Relaxed structures from a DFT study of Cl on O's site in amorphous InGaZnO4

They can include metastable forms and reference structures, such as a clean host or a free molecule. Learned potentials proposed many of the starting structures, and made any amorphous part.

A periodic cell (1 Cl, 24 Ga, 24 In, 95 O and 24 Zn atoms, charge +1), relaxed in r2SCAN:
168
Lattice="12.9591 0 0 0 12.9591 0 0 0 12.9591" pbc="T T T"
O 7.583 0.561 0.096
O 10.428 0.624 0.216
Zn 1.267 10.18 0.183
O 3.337 5.691 0.256
In 5.345 6.132 0.337
Zn 11.414 9.79 0.366
In 10.242 2.659 0.559
In 12.154 6.871 0.81
Zn 8.835 8.301 0.88
O 0.433 0.944 1.076
O 7.644 6.793 1.111
O 2.853 9.653 1.12
Zn 11.848 12.695 1.061
O 9.521 4.481 1.276
O 10.682 8.267 1.297
O 12.699 10.96 1.255
In 2.485 4.208 1.486
In 4.347 11.08 1.546
O 3.47 12.95 1.545
O 6.71 2.66 1.563
O 6.13 9.596 1.742
O 8.898 11.465 1.684
Ga 7.119 0.908 1.863
O 3.988 2.91 1.99
Zn 1.639 12.677 2.035
O 0.872 7.034 2.181
O 0.599 3.939 2.334
O 5.657 5.383 2.3
O 6.116 12.377 2.286
Ga 7.302 10.912 2.354
O 10.936 2.502 2.576
In 2.317 8.392 2.634
Ga 5.561 3.497 2.715
Ga 3.674 1.303 2.823
O 11.57 5.973 2.844
Ga 7.372 6.167 2.808
In 12.879 2.02 3.03
O 8.482 0.969 3.108
O 4.183 7.628 3.074
O 11.733 12.576 3.11
Ga 0.496 5.556 3.215
Ga 12.636 10.951 3.196
Zn 9.856 12.528 3.192
In 10.224 4.347 3.26
O 1.476 11.238 3.288
O 1.924 1.293 3.448
Zn 11.082 7.812 3.406
Cl 8.935 8.616 3.448
O 2.761 5.168 3.494
O 4.185 10.76 3.757
O 8.319 5.014 3.853
Ga 4.457 5.948 3.861
In 5.479 9.066 3.862
O 12.083 9.376 3.904
O 5.096 1.377 4.016
O 6.962 10.576 4.134
O 6.561 7.159 4.161
Zn 5.356 12.285 4.355
O 5.367 4.176 4.463
O 2.012 8.91 4.636
Ga 2.48 10.862 4.874
O 0.505 5.485 5.045
In 8.049 1.122 5.062
O 12.926 1.726 5.115
O 9.492 11.98 5.136
O 10.853 4.012 5.311
Zn 7.187 4.538 5.328
Zn 8.459 10.396 5.27
Ga 1.744 1.154 5.402
O 3.039 12.658 5.364
O 11.138 7.157 5.454
In 2.363 4.715 5.619
O 3.981 6.221 5.711
O 2.77 2.691 5.838
In 12.924 8.967 5.779
O 6.675 12.716 5.764
In 4.878 2.511 5.918
Ga 11.805 5.465 5.862
Ga 7.099 7.665 5.885
O 0.615 10.968 5.869
O 7.075 2.726 6.029
O 5.633 8.755 6.061
Zn 11.442 2.285 6.184
In 3.094 8.109 6.304
O 8.526 8.791 6.414
O 9.553 1.442 6.544
O 3.324 10.21 6.622
O 6.977 5.993 6.674
Ga 10.179 7.913 6.843
Ga 9.892 12.537 6.851
O 1.167 7.888 7.076
O 11.304 9.322 7.184
O 1.363 0.39 7.25
Ga 0.138 11.917 7.314
In 3.354 12.212 7.42
O 4.713 1.054 7.495
O 4.771 4.128 7.538
Ga 5.242 5.933 7.49
Ga 6.294 12.847 7.524
O 11.512 12.771 7.607
Zn 8.076 2.399 7.713
O 2.03 5.021 7.693
O 12.141 5.496 7.656
O 4.223 7.427 8.03
O 8.735 11.686 8.011
O 12.399 2.452 8.08
In 5.203 9.487 8.05
O 9.583 6.824 8.16
O 5.287 11.518 8.18
Zn 8.523 9.799 8.372
Zn 1.319 1.725 8.645
Zn 8.05 5.707 8.583
In 0.825 6.542 8.576
O 7.138 0.982 8.7
Ga 3.289 4.149 8.673
Ga 12.152 4.087 8.797
O 8.324 3.83 8.881
O 0.096 11.043 9.013
O 6.979 8.989 9.074
Zn 11.816 9.554 9.052
Zn 11.587 0.982 9.218
O 6.175 6.077 9.225
O 2.893 2.507 9.347
O 2.708 12.324 9.381
In 4.818 1.546 9.597
Zn 8.522 12.934 9.621
O 12.292 7.72 9.731
O 9.85 1.398 9.808
O 9.906 9.295 9.819
O 4.078 9.442 9.863
O 10.793 4.394 10.023
O 0.434 4.638 10.082
In 10.338 7.036 10.123
Ga 9.387 3.144 10.205
O 3.856 5.13 10.185
In 4.043 7.389 10.161
Ga 1.094 12.019 10.211
O 2.003 7.024 10.331
O 0.307 0.792 10.377
Zn 5.889 4.604 10.432
Zn 7.027 7.653 10.446
O 8.464 6.415 10.732
O 5.909 2.761 10.789
In 3.849 11.226 10.846
O 4.98 12.953 10.857
Ga 9.072 10.132 11.229
O 8.179 11.798 11.174
Zn 0.554 7.726 11.299
Ga 12.037 4.784 11.532
In 2.187 5.067 11.49
O 1.84 11.304 11.707
O 5.452 7.619 11.794
O 8.816 3.242 11.944
Zn 6.375 12.453 11.97
O 10.789 6.138 12.115
In 0.62 1.91 12.201
O 8.009 9.027 12.241
O 11.898 3.114 12.291
O 6.581 4.833 12.313
O 10.332 10.94 12.295
O 0.402 5.83 12.414
Zn 6.851 2.804 12.473
O 2.079 3.264 12.535
O 5.182 10.93 12.525
In 8.652 5.393 12.588
O 0.009 8.71 12.74
Zn 6.094 9.248 12.717
Ga 9.125 12.337 12.904

A periodic cell (1 Cl, 24 Ga, 24 In, 95 O and 24 Zn atoms, charge +1), relaxed in HSE06:
168
Lattice="12.9591 0 0 0 12.9591 0 0 0 12.9591" pbc="T T T"
O 7.559 0.561 0.103
O 10.412 0.63 0.239
O 3.346 5.671 0.238
Zn 1.272 10.169 0.177
In 5.346 6.111 0.313
Zn 11.431 9.788 0.372
In 10.262 2.663 0.556
In 12.169 6.875 0.809
Zn 8.84 8.296 0.882
O 0.427 0.955 1.084
O 7.661 6.777 1.105
Zn 11.844 12.703 1.084
O 2.838 9.664 1.159
O 9.535 4.474 1.26
O 10.695 8.255 1.289
O 12.714 10.961 1.257
In 2.493 4.204 1.466
O 6.697 2.657 1.573
In 4.336 11.08 1.558
O 3.466 12.945 1.565
O 6.103 9.612 1.748
O 8.862 11.482 1.69
Ga 7.12 0.91 1.873
O 3.984 2.915 1.986
Zn 1.633 12.689 2.062
O 0.877 7.045 2.188
O 0.623 3.945 2.315
O 5.645 5.401 2.287
O 6.107 12.39 2.304
Ga 7.277 10.917 2.363
O 10.964 2.53 2.565
Ga 5.553 3.515 2.702
In 2.32 8.389 2.653
Ga 3.674 1.313 2.824
O 11.586 5.965 2.83
Ga 7.363 6.173 2.8
In 12.897 2.054 3.03
O 8.472 0.977 3.126
O 4.179 7.637 3.103
O 11.706 12.542 3.107
In 10.226 4.357 3.244
Ga 0.516 5.554 3.205
Ga 12.632 10.94 3.193
Zn 9.831 12.511 3.211
O 1.459 11.257 3.318
O 1.928 1.31 3.45
Zn 11.094 7.803 3.414
Cl 8.953 8.637 3.427
O 2.75 5.167 3.484
O 8.316 5.01 3.827
O 4.184 10.762 3.765
Ga 4.433 5.947 3.857
In 5.471 9.072 3.876
O 12.103 9.365 3.921
O 5.075 1.39 4.03
O 6.589 7.188 4.148
O 6.96 10.562 4.138
O 5.362 4.191 4.446
Zn 5.356 12.294 4.354
O 2.018 8.914 4.643
Ga 2.48 10.862 4.881
O 0.505 5.456 5.031
In 8.035 1.14 5.067
O 12.934 1.728 5.101
O 9.491 11.96 5.145
O 10.855 4.006 5.291
Zn 7.182 4.547 5.31
Zn 8.474 10.37 5.252
Ga 1.75 1.164 5.403
O 11.115 7.124 5.448
O 3.027 12.659 5.379
In 2.361 4.727 5.623
O 3.956 6.231 5.702
O 2.774 2.709 5.828
Ga 11.809 5.45 5.85
In 12.939 8.983 5.793
O 6.674 12.738 5.76
In 4.871 2.522 5.916
Ga 7.104 7.666 5.878
O 0.626 10.963 5.905
O 7.061 2.737 6.024
O 5.64 8.749 6.067
Zn 11.445 2.279 6.172
In 3.095 8.111 6.311
O 8.54 8.77 6.409
O 9.541 1.434 6.527
O 3.318 10.2 6.623
O 6.976 5.999 6.663
Ga 10.187 7.888 6.841
Ga 9.887 12.536 6.845
O 1.17 7.871 7.062
O 11.317 9.286 7.185
O 1.366 0.401 7.255
Ga 0.138 11.938 7.321
In 3.349 12.202 7.417
O 4.705 1.069 7.504
O 4.76 4.146 7.528
Ga 5.265 5.936 7.508
Ga 6.271 12.866 7.513
O 12.147 5.486 7.643
O 11.514 12.796 7.579
Zn 8.066 2.396 7.71
O 2.024 5.026 7.693
O 4.239 7.425 8.033
In 5.217 9.486 8.048
O 8.783 11.664 8.026
O 12.403 2.461 8.088
O 5.28 11.511 8.123
O 9.591 6.834 8.185
Zn 8.537 9.781 8.379
Zn 8.075 5.689 8.589
In 0.817 6.543 8.566
O 7.154 0.963 8.682
Zn 1.318 1.731 8.652
Ga 3.288 4.162 8.667
Ga 12.156 4.094 8.798
O 8.353 3.815 8.88
Zn 11.811 9.557 9.049
O 0.068 11.072 9.023
O 6.979 8.986 9.071
Zn 11.593 0.983 9.211
O 6.202 6.056 9.223
O 2.898 2.521 9.34
O 2.703 12.304 9.371
In 4.791 1.541 9.607
Zn 8.534 12.918 9.61
O 12.284 7.716 9.722
O 9.861 1.383 9.822
O 9.906 9.298 9.851
O 4.098 9.445 9.857
O 10.806 4.368 10.03
O 0.433 4.657 10.079
In 10.331 7.062 10.143
Ga 9.402 3.127 10.208
O 3.849 5.144 10.178
In 4.023 7.404 10.155
Ga 1.095 12.021 10.213
O 1.999 7.026 10.316
O 0.322 0.795 10.397
Zn 5.874 4.593 10.438
Zn 7.018 7.639 10.439
O 5.885 2.747 10.787
O 8.474 6.426 10.757
In 3.842 11.217 10.842
O 4.991 12.92 10.812
O 8.185 11.803 11.189
Zn 0.533 7.702 11.289
Ga 9.068 10.14 11.256
Ga 12.039 4.787 11.529
In 2.184 5.07 11.48
O 1.847 11.282 11.688
O 5.434 7.61 11.79
O 8.825 3.237 11.942
Zn 6.365 12.44 11.966
O 10.804 6.143 12.102
In 0.618 1.914 12.215
O 11.91 3.121 12.295
O 6.587 4.824 12.31
O 7.999 9.041 12.258
O 10.318 10.938 12.329
O 0.406 5.832 12.412
Zn 6.862 2.788 12.464
O 2.072 3.269 12.518
O 5.155 10.932 12.531
In 8.656 5.38 12.586
O 0.015 8.704 12.732
Zn 6.081 9.25 12.722
Ga 9.113 12.347 12.918

A periodic cell (1 Cl, 24 Ga, 24 In, 95 O and 24 Zn atoms, charge -1), relaxed in r2SCAN:
168
Lattice="12.9591 0 0 0 12.9591 0 0 0 12.9591" pbc="T T T"
O 7.604 0.47 0.189
O 3.333 5.735 0.232
Zn 1.305 10.14 0.184
In 5.343 6.138 0.291
Zn 11.431 9.793 0.28
O 10.316 0.524 0.516
In 10.243 2.614 0.497
In 12.152 6.889 0.767
Zn 8.809 8.619 0.907
O 0.488 0.951 1.049
Zn 11.94 12.663 0.992
O 7.741 6.907 1.099
O 2.89 9.659 1.144
O 9.609 4.469 1.229
O 12.722 10.915 1.232
O 10.687 8.305 1.255
O 8.752 10.878 1.3
O 6.684 2.672 1.531
In 2.515 4.248 1.469
O 3.512 0.008 1.567
In 4.367 11.09 1.617
O 6.081 9.575 1.815
Ga 7.134 0.94 1.928
O 3.991 2.935 2.008
Zn 1.673 12.686 2.069
O 0.878 7.088 2.159
O 0.606 3.985 2.286
O 5.675 5.438 2.254
Ga 7.327 10.877 2.383
O 6.189 12.363 2.355
O 10.951 2.441 2.581
Ga 5.575 3.549 2.692
In 2.318 8.431 2.663
O 11.606 6.001 2.787
Ga 7.387 6.259 2.774
Ga 3.698 1.321 2.854
In 0.028 2.071 2.984
O 11.923 12.655 3.042
Zn 10.266 0.598 3.212
O 8.404 1.085 3.218
In 10.227 4.403 3.191
Ga 0.54 5.598 3.191
O 4.169 7.674 3.154
Ga 12.661 10.966 3.178
O 1.522 11.191 3.268
Zn 11.146 7.834 3.356
O 1.948 1.286 3.451
O 2.754 5.214 3.462
Cl 8.966 8.446 3.507
O 8.287 5.019 3.773
O 4.263 10.838 3.839
Ga 4.469 5.975 3.867
In 5.492 9.104 3.926
O 12.078 9.412 3.906
O 5.12 1.383 4.016
O 6.531 7.137 4.185
O 7.114 10.532 4.179
O 5.352 4.217 4.425
Zn 5.563 12.34 4.383
O 1.99 8.927 4.657
Ga 2.472 10.894 4.919
O 0.529 5.498 5.018
O 0.008 1.895 5.085
O 10.192 0.5 5.185
O 10.861 4.056 5.154
Zn 8.726 10.315 5.182
In 8.296 1.368 5.314
Zn 7.162 4.612 5.28
O 11.176 7.144 5.444
O 2.965 12.69 5.38
Ga 1.711 1.19 5.458
In 2.368 4.707 5.616
O 3.963 6.21 5.715
O 6.862 12.883 5.746
O 2.804 2.703 5.78
Ga 11.826 5.441 5.829
In 12.918 8.972 5.792
Zn 11.25 2.207 5.91
In 4.903 2.461 5.928
Ga 7.083 7.65 5.915
O 0.586 10.98 5.88
O 7.035 2.86 6.08
O 5.619 8.743 6.071
In 3.074 8.116 6.303
Ga 10.017 11.905 6.306
O 8.533 8.687 6.436
O 3.311 10.219 6.628
O 6.94 5.987 6.711
Ga 10.185 7.848 6.845
O 9.551 2.121 7.063
O 1.151 7.842 7.065
O 11.32 9.244 7.202
O 1.304 0.409 7.282
Ga 0.104 11.94 7.345
In 3.447 12.27 7.399
O 4.71 1.048 7.463
Ga 5.189 5.922 7.488
O 11.305 12.472 7.486
Ga 6.711 12.611 7.541
O 4.776 4.111 7.556
O 12.148 5.414 7.623
O 2.048 4.984 7.695
Zn 7.834 2.627 7.881
O 8.497 11.791 7.94
O 4.181 7.43 8.002
O 5.391 11.495 8.028
O 12.375 2.37 8.11
O 9.621 6.713 8.145
In 5.19 9.475 8.057
Zn 8.473 9.863 8.277
Zn 10.808 1.184 8.351
In 0.816 6.481 8.56
O 7.052 1.026 8.745
Ga 3.282 4.06 8.681
Zn 7.981 5.829 8.656
Zn 1.191 1.666 8.785
Ga 12.096 4.004 8.776
O 6.995 8.953 9.014
Zn 11.819 9.58 9.049
O 0.114 11.04 9.023
O 7.972 3.958 9.223
O 2.886 2.424 9.332
O 6.076 6.149 9.266
O 2.774 12.17 9.34
In 4.884 1.472 9.53
Zn 8.496 0.047 9.657
O 12.298 7.711 9.714
O 9.886 9.315 9.714
O 4.16 9.377 9.899
O 9.803 1.432 9.955
O 10.735 4.369 10.001
O 0.384 4.618 10.057
In 10.353 7.027 10.095
In 4.119 7.302 10.134
Ga 9.301 3.173 10.249
O 3.845 5.072 10.178
Ga 1.156 11.994 10.211
O 2.032 7.004 10.293
Zn 6.003 4.534 10.356
O 0.537 0.758 10.485
Zn 7.074 7.792 10.542
O 8.471 6.472 10.727
O 5.036 12.872 10.805
O 5.773 2.73 10.877
In 3.887 11.162 10.868
Ga 9.085 10.155 11.138
O 8.178 11.807 11.165
Zn 0.594 7.724 11.254
Ga 12.029 4.751 11.514
In 2.187 5.071 11.464
O 1.891 11.201 11.685
O 5.456 7.658 11.83
O 8.783 3.239 12.009
Zn 6.371 12.476 12.017
O 10.796 6.121 12.085
O 7.981 9.024 12.095
O 10.412 10.954 12.15
In 0.705 1.905 12.171
O 11.928 3.086 12.305
O 6.624 4.875 12.289
O 0.396 5.819 12.389
Zn 6.797 2.852 12.488
O 2.106 3.303 12.551
In 8.673 5.471 12.611
O 5.192 10.945 12.591
O 0.03 8.695 12.695
Zn 6.104 9.269 12.781
Ga 9.103 12.208 12.923

A periodic cell (1 Cl, 24 Ga, 24 In, 95 O and 24 Zn atoms, charge -1), relaxed in HSE06:
168
Lattice="12.9591 0 0 0 12.9591 0 0 0 12.9591" pbc="T T T"
O 7.584 0.468 0.19
O 3.335 5.719 0.226
Zn 1.317 10.125 0.181
In 5.336 6.113 0.263
Zn 11.45 9.796 0.28
O 10.305 0.534 0.523
In 10.261 2.618 0.487
In 12.165 6.901 0.769
Zn 8.818 8.613 0.909
Zn 11.936 12.667 1.006
O 0.478 0.963 1.068
O 7.77 6.893 1.097
O 9.613 4.455 1.217
O 2.876 9.667 1.189
O 12.739 10.918 1.229
O 10.701 8.305 1.25
O 8.731 10.892 1.305
O 6.653 2.669 1.523
In 2.519 4.248 1.463
O 3.505 0.002 1.597
In 4.357 11.091 1.629
O 6.06 9.586 1.82
Ga 7.124 0.947 1.924
O 3.979 2.939 2.02
Zn 1.665 12.699 2.105
O 5.67 5.457 2.232
O 0.878 7.099 2.176
O 0.625 3.989 2.283
Ga 7.308 10.88 2.382
O 6.186 12.372 2.365
O 10.968 2.454 2.57
Ga 5.564 3.575 2.672
In 2.325 8.422 2.687
O 11.616 5.996 2.772
Ga 7.381 6.264 2.767
Ga 3.693 1.328 2.868
In 0.037 2.097 2.989
O 11.88 12.616 3.034
Zn 10.253 0.621 3.188
O 8.388 1.121 3.211
In 10.225 4.414 3.173
Ga 0.551 5.597 3.188
O 4.169 7.684 3.184
Ga 12.652 10.951 3.168
O 1.498 11.208 3.302
Zn 11.155 7.826 3.368
O 1.945 1.301 3.462
O 2.751 5.221 3.456
Cl 8.975 8.448 3.493
O 8.288 5.023 3.756
O 4.263 10.839 3.845
Ga 4.456 5.979 3.87
In 5.489 9.115 3.939
O 12.087 9.405 3.925
O 5.095 1.38 4.043
O 6.547 7.156 4.172
O 7.121 10.517 4.172
O 5.351 4.236 4.403
Zn 5.556 12.348 4.385
O 1.991 8.93 4.667
Ga 2.462 10.895 4.934
O 0.532 5.471 5.01
O 0.001 1.884 5.075
O 10.863 4.06 5.126
O 10.168 0.509 5.156
Zn 8.736 10.294 5.173
In 8.274 1.361 5.302
Zn 7.156 4.609 5.265
O 11.167 7.118 5.442
O 2.944 12.688 5.399
Ga 1.708 1.2 5.473
In 2.372 4.719 5.625
O 3.946 6.221 5.713
O 2.801 2.722 5.771
Ga 11.834 5.428 5.822
In 12.927 8.987 5.806
O 6.867 12.875 5.752
Zn 11.222 2.204 5.858
In 4.892 2.458 5.938
Ga 7.091 7.65 5.903
O 0.599 10.971 5.925
O 7.021 2.853 6.065
O 5.637 8.743 6.074
In 3.069 8.122 6.314
Ga 10.045 11.914 6.269
O 8.549 8.666 6.428
O 3.317 10.211 6.627
O 6.938 5.991 6.696
Ga 10.195 7.828 6.843
O 9.544 2.117 7.032
O 1.15 7.831 7.057
O 11.326 9.221 7.203
O 1.3 0.425 7.293
Ga 0.109 11.958 7.362
In 3.457 12.266 7.398
O 4.672 1.065 7.474
O 4.767 4.127 7.548
Ga 5.2 5.928 7.49
O 11.312 12.494 7.453
Ga 6.749 12.57 7.54
O 12.159 5.404 7.614
O 2.051 4.99 7.7
Zn 7.832 2.607 7.871
O 4.192 7.434 7.997
O 5.393 11.487 7.988
O 8.496 11.766 7.957
In 5.206 9.473 8.054
O 12.388 2.376 8.157
O 9.628 6.721 8.162
Zn 10.812 1.206 8.329
Zn 8.489 9.838 8.283
In 0.816 6.482 8.554
O 7.046 1.006 8.725
Ga 3.287 4.069 8.684
Zn 7.99 5.819 8.656
Zn 1.205 1.665 8.812
Ga 12.107 4.014 8.787
O 6.997 8.947 9.014
Zn 11.814 9.58 9.047
O 0.082 11.069 9.042
O 7.992 3.946 9.206
O 2.902 2.438 9.342
O 6.084 6.143 9.259
O 2.766 12.133 9.323
In 4.886 1.463 9.527
Zn 8.494 0.042 9.657
O 12.289 7.705 9.707
O 9.885 9.315 9.742
O 9.792 1.435 9.929
O 4.188 9.374 9.896
O 10.746 4.362 10.009
O 0.385 4.647 10.063
In 10.349 7.037 10.105
In 4.111 7.308 10.122
Ga 9.311 3.173 10.245
O 3.841 5.088 10.181
Ga 1.163 11.985 10.219
O 2.034 7.008 10.283
Zn 6.005 4.53 10.351
O 0.584 0.753 10.529
Zn 7.073 7.788 10.548
O 8.48 6.474 10.741
O 5.033 12.854 10.784
O 5.78 2.721 10.859
In 3.886 11.152 10.856
Zn 0.576 7.703 11.244
Ga 9.081 10.16 11.159
O 8.181 11.81 11.177
Ga 12.032 4.759 11.518
In 2.185 5.079 11.462
O 1.906 11.166 11.668
O 5.441 7.646 11.83
O 8.797 3.237 12.003
Zn 6.358 12.455 12.016
O 10.805 6.126 12.082
O 7.97 9.031 12.104
In 0.71 1.911 12.197
O 10.401 10.953 12.172
O 11.94 3.091 12.305
O 6.635 4.872 12.284
O 0.398 5.826 12.394
Zn 6.81 2.845 12.474
O 2.095 3.318 12.548
In 8.681 5.465 12.611
O 5.165 10.942 12.596
O 0.039 8.689 12.689
Zn 6.086 9.266 12.786
Ga 9.092 12.215 12.934

A periodic cell (24 Ga, 24 In, 96 O and 24 Zn atoms), relaxed in r2SCAN:
168
Lattice="12.9591 0 0 0 12.9591 0 0 0 12.9591" pbc="T T T"
O 7.573 0.509 0.13
Zn 1.249 10.208 0.228
O 10.407 0.628 0.252
O 3.362 5.743 0.261
Zn 11.404 9.834 0.36
In 5.397 6.233 0.458
In 10.229 2.664 0.589
In 12.134 6.921 0.853
O 0.443 0.949 1.109
Zn 8.806 8.469 1.083
Zn 11.834 12.729 1.122
O 7.666 6.859 1.215
O 2.836 9.685 1.161
O 9.509 4.47 1.323
O 10.688 8.346 1.336
O 12.682 10.978 1.295
In 2.528 4.287 1.537
O 6.72 2.651 1.595
In 4.357 11.083 1.587
O 3.473 12.952 1.601
O 6.088 9.613 1.743
O 8.911 11.382 1.686
Ga 7.107 0.888 1.879
O 4.006 2.936 2.009
Zn 1.637 12.674 2.1
O 0.886 7.046 2.188
O 5.547 5.439 2.342
O 0.631 3.972 2.367
Ga 7.294 10.897 2.381
O 6.122 12.366 2.374
O 10.955 2.524 2.597
Ga 5.585 3.618 2.671
In 2.313 8.41 2.672
Ga 3.685 1.346 2.841
O 11.554 6.006 2.858
In 12.901 2.056 3.044
O 8.496 0.914 3.109
Ga 7.852 6.706 3.062
O 11.714 12.591 3.14
Ga 0.463 5.593 3.236
O 4.172 7.707 3.172
Ga 12.583 10.946 3.243
In 10.237 4.359 3.295
O 1.435 11.223 3.338
Zn 9.831 12.43 3.282
Zn 10.854 7.846 3.414
O 8.938 8.251 3.353
O 1.936 1.309 3.473
O 2.785 5.224 3.538
O 4.186 10.775 3.819
Ga 4.516 5.998 3.876
In 5.502 9.108 3.94
O 8.438 5.202 3.956
O 11.938 9.394 3.954
O 5.073 1.37 4.08
O 7.155 10.385 4.12
O 6.528 7.182 4.266
Zn 5.225 12.343 4.431
O 5.396 4.168 4.479
O 1.955 8.899 4.675
Zn 8.883 9.809 4.73
Ga 2.424 10.848 4.934
In 7.905 1.214 4.997
O 12.928 1.713 5.124
O 0.497 5.47 5.063
O 9.673 11.557 5.061
O 10.863 3.954 5.346
Zn 7.187 4.619 5.282
Ga 1.742 1.168 5.427
O 3.016 12.652 5.393
O 11.143 7.111 5.487
In 2.374 4.739 5.624
O 6.673 12.698 5.724
O 4.004 6.229 5.755
In 12.868 8.923 5.787
In 4.875 2.562 5.942
O 2.761 2.707 5.862
Ga 11.806 5.415 5.891
O 0.575 10.934 5.904
Ga 7.057 7.682 5.995
O 7.09 2.8 6.055
O 5.591 8.774 6.145
Zn 11.406 2.189 6.179
In 3.079 8.109 6.338
O 9.495 1.284 6.404
O 8.582 8.678 6.379
O 6.944 5.988 6.737
O 3.273 10.215 6.659
Ga 9.833 12.353 6.698
Ga 10.186 7.804 6.904
O 1.144 7.872 7.099
O 11.28 9.248 7.23
O 1.332 0.383 7.273
Ga 0.086 11.921 7.318
O 4.734 1.05 7.477
Ga 5.208 5.93 7.532
In 3.343 12.226 7.451
Ga 6.322 12.81 7.493
O 11.433 12.757 7.522
O 4.754 4.12 7.585
Zn 8.141 2.343 7.688
O 2.023 5.022 7.71
O 12.133 5.467 7.687
O 8.702 11.666 7.991
O 12.371 2.433 8.095
O 4.191 7.425 8.091
In 5.181 9.493 8.111
O 9.571 6.75 8.233
O 5.276 11.525 8.18
Zn 8.521 9.773 8.288
Zn 8.015 5.647 8.601
In 0.807 6.53 8.604
O 7.138 0.967 8.681
Zn 1.306 1.704 8.691
Ga 3.259 4.137 8.707
Ga 12.135 4.063 8.839
O 8.379 3.784 8.853
O 0.009 11.08 9.043
O 6.991 8.958 9.05
Zn 11.782 9.541 9.083
Zn 11.546 0.94 9.166
O 6.16 6.062 9.273
O 2.91 2.475 9.352
O 2.663 12.288 9.397
In 4.898 1.576 9.566
Zn 8.542 12.903 9.585
O 9.837 1.391 9.816
O 12.266 7.706 9.765
O 9.868 9.276 9.825
O 4.082 9.458 9.927
O 10.79 4.382 10.078
O 0.428 4.626 10.116
Ga 9.374 3.137 10.243
O 3.826 5.125 10.214
In 10.306 7.03 10.187
In 4.024 7.397 10.221
Ga 1.048 12.022 10.236
O 0.284 0.807 10.394
O 1.984 7.035 10.357
Zn 7.012 7.632 10.435
Zn 5.832 4.643 10.539
O 4.973 0.016 10.836
O 5.938 2.783 10.814
O 8.438 6.414 10.807
In 3.817 11.26 10.885
Ga 9.055 10.13 11.235
O 8.168 11.801 11.161
Zn 0.529 7.727 11.327
In 2.177 5.092 11.543
Ga 12.024 4.793 11.579
O 1.805 11.327 11.736
O 5.466 7.639 11.821
Zn 6.375 12.461 11.939
O 8.803 3.259 11.979
In 0.627 1.926 12.234
O 10.775 6.146 12.173
O 11.901 3.124 12.345
O 8.028 9.091 12.339
O 10.345 10.97 12.252
O 6.558 4.87 12.398
O 0.381 5.863 12.441
Zn 6.856 2.852 12.516
O 5.161 10.966 12.541
O 2.074 3.293 12.591
In 8.625 5.457 12.698
Zn 6.106 9.293 12.712
O 0 8.74 12.756
Ga 9.126 12.317 12.921
